Relaxed crystal structures

LiPd (Cmmm), relaxed in r2SCAN:
{"group": "Cmmm", "cell": {"a": 2.908, "b": 4.588, "c": 4.133}, "sites": [["Li", "2a", 0, 0, 0], ["Pd", "2c", 0.5, 0, 0.5]]}

LiMgRhPd (P3m1), relaxed in r2SCAN:
{"group": "P3m1", "cell": {"a": 2.851, "c": 8.276}, "sites": [["Pd", "1a", 0, 0, 0], ["Rh", "1a", 0, 0, 0.4992], ["Li", "1b", "1/3", "2/3", 0.254], ["Mg", "1b", "1/3", "2/3", 0.7449]]}
